Computed properties of Ca3Y2MoO9 (P-3m1)

This crystal was modelled from Ba3Y2MoO9 (P-3m1; itself a constructed crystal) by replacing Ba by Ca.

Method
We optimised the atoms and lattice with plane-wave HSE06 in VASP, keeping the symmetry. We then ran r2SCAN-L (VASP) on the result. For comparison we relaxed it with r2SCAN (VASP) and the machine-learned potential PET-OMat-S.

Computing times, on virtual CPUs of a shared Intel Xeon server
Method | k-points | One run
HSE06 (VASP) | 3×3×2 | 14 min on 16 CPUs
r2SCAN (VASP) | 5×5×4 | 4.7 min on 2 CPUs
r2SCAN-L (VASP) | 5×5×4 | 5.9 min on 1 CPU
revTPSS (VASP) | 5×5×4 | 9.9 min on 1 CPU
B1WC (VASP) | 3×3×2 | 4.3 min on 16 CPUs
G0W0@r2SCAN (VASP) | 3×3×2 | 14 min on 16 CPUs
evGW0@r2SCAN (VASP) | 2×2×2 | 7.1 min on 16 CPUs
PET-OMat-S | n/a | under 1 s on 1 CPU
One run is the wall time to compute the 15-atom cell from scratch, at fixed geometry with those k-points, plus any analysis of its bands, orbitals and charges, which differs between methods. Semilocal runs correct the energies, forces and stresses of HSE06 (VASP) for a coarse k-mesh, and a single run's time leaves them out.

A machine-learned potential finds that this structure, once disturbed, distorts and gains at least 129 meV per atom. r2SCAN-L is an orbital-free form of r2SCAN, which takes the density's Laplacian in place of the kinetic energy density. r2SCAN-L typically makes a semiconductor's gap 0.8 eV too narrow. The HSE06 k-mesh is coarse, which can put its gap about 0.05 eV off.

Structure
The crystal is trigonal, P-3m1 (No. 164), with a = 5.946 Å, c = 7.122 Å. Its sites are O 3e (0, 1/2, 0), 6i (0.2948, 0.1474, 0.341); Y 2d (2/3, 1/3, 0.197); Mo 1b (0, 0, 1/2); Ca 1a (0, 0, 0), 2d (1/3, 2/3, 0.235).

Properties
Method | Band gap (eV) | Formation energy (eV/atom) | Volume per atom (Å³) | Harmonic-mean hole mass (m_e)
HSE06 | 3.39 | −2.849 | 14.54 | n/a
r2SCAN | 2.36 | −3.027 | 14.66 | 1.49
PET-OMat-S | n/a | n/a | 14.93 | n/a
r2SCAN-L | 2.19 | n/a | n/a | 1.56

In HSE06 the gap is indirect; the valence edge is mainly O p; the conduction edge is mainly Mo d. The self-consistent evGW0@r2SCAN in the program VASP gives a band gap of 3.91 eV.

Stability
At 0 K, PET-OMat-S finds it unstable, with imaginary vibration at the zone centre (down to 173i cm⁻¹).